Relaxed crystal structures

HoYO2(O2) (Cm), relaxed in r2SCAN:
{"group": "Cm", "cell": {"a": 6.689, "b": 3.729, "c": 6.159, "beta": 96.75}, "sites": [["Ho", "2a", 0, 0, 0], ["Y", "2a", 0.3736, 0, 0.4586], ["O", "2a", 0.0389, 0, 0.3727], ["O", "2a", 0.3338, 0, 0.0818], ["O", "2a", 0.5963, 0, 0.7892], ["O", "2a", 0.7767, 0, 0.6726]]}

NdYO2(O2) (Cm), relaxed in r2SCAN:
{"group": "Cm", "cell": {"a": 6.624, "b": 3.93, "c": 6.375, "beta": 97.93}, "sites": [["Nd", "2a", 0, 0, 0], ["Y", "2a", 0.3942, 0, 0.4611], ["O", "2a", 0.0487, 0, 0.3838], ["O", "2a", 0.3503, 0, 0.0991], ["O", "2a", 0.6178, 0, 0.7906], ["O", "2a", 0.7806, 0, 0.6514]]}

LiYH4 (I41/a), relaxed in r2SCAN:
{"group": "I4_1/a", "origin": 2, "cell": {"a": 4.979, "c": 10.545}, "sites": [["Li", "4a", 0, 0.25, 0.125], ["Y", "4b", 0, 0.25, 0.625], ["H", "16f", 0.2093, 0.4065, 0.4579]]}
